Relaxed crystal structures

Mg2Hf3N2 (R-3m), relaxed in r2SCAN:
{"group": "R-3m", "cell": {"a": 3.189, "c": 38.703}, "sites": [["Hf", "3a", 0, 0, 0], ["Hf", "6c", 0, 0, 0.2657], ["N", "6c", 0, 0, 0.3665], ["Mg", "6c", 0, 0, 0.1331]]}

MgHf2 (P-3m1), relaxed in r2SCAN:
{"group": "P-3m1", "cell": {"a": 3.192, "c": 15.349}, "sites": [["Hf", "2d", "1/3", "2/3", 0.086], ["Hf", "2d", "2/3", "1/3", 0.2441], ["Mg", "2d", "1/3", "2/3", 0.415]]}

MgHf2B3 (P-3m1), relaxed in r2SCAN:
{"group": "P-3m1", "cell": {"a": 3.146, "c": 18.185}, "sites": [["Hf", "2c", 0, 0, 0.096], ["Hf", "2c", 0, 0, 0.2841], ["B", "2d", "1/3", "2/3", -0.0001], ["B", "2d", "1/3", "2/3", 0.1914], ["B", "2d", "2/3", "1/3", 0.1917], ["Mg", "2d", "1/3", "2/3", 0.4278]]}

LiMgHf2B6 (P-3m1), relaxed in r2SCAN:
{"group": "P-3m1", "cell": {"a": 3.121, "c": 25.87}, "sites": [["Mg", "2d", "1/3", "2/3", 0.0515], ["B", "2c", 0, 0, 0.1181], ["B", "2d", "2/3", "1/3", 0.1181], ["Hf", "2d", "1/3", "2/3", 0.1855], ["B", "2c", 0, 0, 0.2528], ["B", "2d", "2/3", "1/3", 0.2528], ["Hf", "2d", "1/3", "2/3", 0.32], ["B", "2c", 0, 0, 0.3863], ["B", "2d", "2/3", "1/3", 0.3864], ["Li", "2d", "1/3", "2/3", 0.4412]]}

NaMgHf2B6 (P-3m1), relaxed in r2SCAN:
{"group": "P-3m1", "cell": {"a": 3.136, "c": 27.488}, "sites": [["Mg", "2d", "1/3", "2/3", 0.0484], ["B", "2c", 0, 0, 0.1111], ["B", "2d", "2/3", "1/3", 0.1111], ["Hf", "2d", "1/3", "2/3", 0.1743], ["B", "2c", 0, 0, 0.2375], ["B", "2d", "2/3", "1/3", 0.2375], ["Hf", "2d", "1/3", "2/3", 0.3004], ["B", "2c", 0, 0, 0.3621], ["B", "2d", "2/3", "1/3", 0.3621], ["Na", "2d", "1/3", "2/3", 0.4356]]}

LiMgHf2B6 (R3m), relaxed in r2SCAN:
{"group": "R3m", "cell": {"a": 3.116, "c": 39.255}, "sites": [["Mg", "3a", 0, 0, 0], ["B", "3a", 0, 0, 0.378], ["B", "3a", 0, 0, 0.7113], ["Hf", "3a", 0, 0, 0.0889], ["B", "3a", 0, 0, 0.4667], ["B", "3a", 0, 0, 0.8001], ["Hf", "3a", 0, 0, 0.1776], ["B", "3a", 0, 0, 0.5547], ["B", "3a", 0, 0, 0.8881], ["Li", "3a", 0, 0, 0.2596]]}

LiMg2Hf4B12H (R3m), relaxed in r2SCAN:
{"group": "R3m", "cell": {"a": 3.116, "c": 70.863}, "sites": [["Mg", "3a", 0, 0, 0], ["B", "3a", 0, 0, 0.3567], ["B", "3a", 0, 0, 0.6906], ["Mg", "3a", 0, 0, 0.0483], ["B", "3a", 0, 0, 0.407], ["B", "3a", 0, 0, 0.7401], ["Hf", "3a", 0, 0, 0.0982], ["B", "3a", 0, 0, 0.456], ["B", "3a", 0, 0, 0.7893], ["Hf", "3a", 0, 0, 0.1471], ["B", "3a", 0, 0, 0.5052], ["B", "3a", 0, 0, 0.8385], ["Hf", "3a", 0, 0, 0.1966], ["B", "3a", 0, 0, 0.5545], ["B", "3a", 0, 0, 0.8878], ["Hf", "3a", 0, 0, 0.2456], ["B", "3a", 0, 0, 0.6032], ["B", "3a", 0, 0, 0.9367], ["Li", "3a", 0, 0, 0.2908], ["H", "3a", 0, 0, 0.6499]]}

LiMgHf2B6 (P21/m), relaxed in r2SCAN:
{"group": "P2_1/m", "cell": {"a": 5.396, "b": 3.119, "c": 13.344, "beta": 100.48}, "sites": [["Hf", "2e", 0.8092, 0.25, 0.1318], ["Hf", "2e", 0.3098, 0.75, 0.1328], ["B", "2e", 0.0833, 0.25, -0.0001], ["B", "2e", 0.4166, 0.25, -0.0001], ["B", "2e", 0.2028, 0.25, 0.2648], ["B", "2e", 0.5356, 0.25, 0.2651], ["B", "2e", 0.0357, 0.75, 0.264], ["B", "2e", 0.7019, 0.75, 0.2642], ["Mg", "2e", 0.9284, 0.25, 0.3939], ["Li", "2e", 0.4181, 0.75, 0.3769]]}

LiMgHf2B5 (P-3m1), relaxed in r2SCAN:
{"group": "P-3m1", "cell": {"a": 3.124, "c": 25.067}, "sites": [["B", "2d", "1/3", "2/3", 0], ["Hf", "2c", 0, 0, 0.0697], ["B", "2d", "1/3", "2/3", 0.1391], ["B", "2d", "2/3", "1/3", 0.1391], ["Hf", "2c", 0, 0, 0.2084], ["B", "2d", "1/3", "2/3", 0.2769], ["B", "2d", "2/3", "1/3", 0.2767], ["Li", "2c", 0, 0, 0.3352], ["Mg", "2d", "1/3", "2/3", 0.4476]]}

NaLi2Mg2Hf4B10 (P3m1), relaxed in r2SCAN:
{"group": "P3m1", "cell": {"a": 3.131, "c": 28.366}, "sites": [["B", "1b", "1/3", "2/3", 0], ["B", "1c", "2/3", "1/3", 0], ["Hf", "1a", 0, 0, 0.0616], ["Hf", "1a", 0, 0, 0.9384], ["B", "1b", "1/3", "2/3", 0.1227], ["B", "1c", "2/3", "1/3", 0.1227], ["B", "1b", "1/3", "2/3", 0.8773], ["B", "1c", "2/3", "1/3", 0.8773], ["Hf", "1a", 0, 0, 0.1838], ["Hf", "1a", 0, 0, 0.8161], ["B", "1b", "1/3", "2/3", 0.2444], ["B", "1c", "2/3", "1/3", 0.2443], ["B", "1b", "1/3", "2/3", 0.7556], ["B", "1c", "2/3", "1/3", 0.7556], ["Li", "1a", 0, 0, 0.2957], ["Li", "1a", 0, 0, 0.7049], ["Mg", "1b", "1/3", "2/3", 0.3949], ["Mg", "1c", "2/3", "1/3", 0.4876], ["Na", "1b", "1/3", "2/3", 0.5928]]}

Li2Mg2Hf3B10 (P3m1), relaxed in r2SCAN:
{"group": "P3m1", "cell": {"a": 3.115, "c": 22.345}, "sites": [["Mg", "1b", "1/3", "2/3", 0], ["Li", "1a", 0, 0, 0.1219], ["B", "1b", "1/3", "2/3", 0.1872], ["B", "1c", "2/3", "1/3", 0.1874], ["Hf", "1a", 0, 0, 0.263], ["B", "1b", "1/3", "2/3", 0.3406], ["B", "1c", "2/3", "1/3", 0.3406], ["Mg", "1a", 0, 0, 0.421], ["B", "1b", "1/3", "2/3", 0.5007], ["B", "1c", "2/3", "1/3", 0.5007], ["Hf", "1a", 0, 0, 0.5786], ["B", "1b", "1/3", "2/3", 0.6566], ["B", "1c", "2/3", "1/3", 0.6565], ["Hf", "1a", 0, 0, 0.7343], ["B", "1b", "1/3", "2/3", 0.8113], ["B", "1c", "2/3", "1/3", 0.8111], ["Li", "1a", 0, 0, 0.8762]]}

LiMgHf2B5 (R-3m), relaxed in r2SCAN:
{"group": "R-3m", "cell": {"a": 3.125, "c": 74.924}, "sites": [["B", "6c", 0, 0, 0.3333], ["Hf", "6c", 0, 0, 0.0233], ["B", "6c", 0, 0, 0.2868], ["B", "6c", 0, 0, 0.3799], ["Hf", "6c", 0, 0, 0.0697], ["B", "6c", 0, 0, 0.2407], ["B", "6c", 0, 0, 0.4259], ["Li", "6c", 0, 0, 0.1121], ["Mg", "6c", 0, 0, 0.1842]]}

LiMgHf2B5 (R3m), relaxed in r2SCAN:
{"group": "R3m", "cell": {"a": 3.125, "c": 74.952}, "sites": [["B", "3a", 0, 0, 0.3333], ["B", "3a", 0, 0, 0.6666], ["Hf", "3a", 0, 0, 0.0233], ["Hf", "3a", 0, 0, 0.9766], ["B", "3a", 0, 0, 0.2868], ["B", "3a", 0, 0, 0.7131], ["B", "3a", 0, 0, 0.3798], ["B", "3a", 0, 0, 0.6201], ["Hf", "3a", 0, 0, 0.0696], ["Hf", "3a", 0, 0, 0.9303], ["B", "3a", 0, 0, 0.2407], ["B", "3a", 0, 0, 0.7595], ["B", "3a", 0, 0, 0.4261], ["B", "3a", 0, 0, 0.5741], ["Mg", "3a", 0, 0, 0.1162], ["Li", "3a", 0, 0, 0.816], ["Mg", "3a", 0, 0, 0.1838], ["Li", "3a", 0, 0, 0.8878]]}
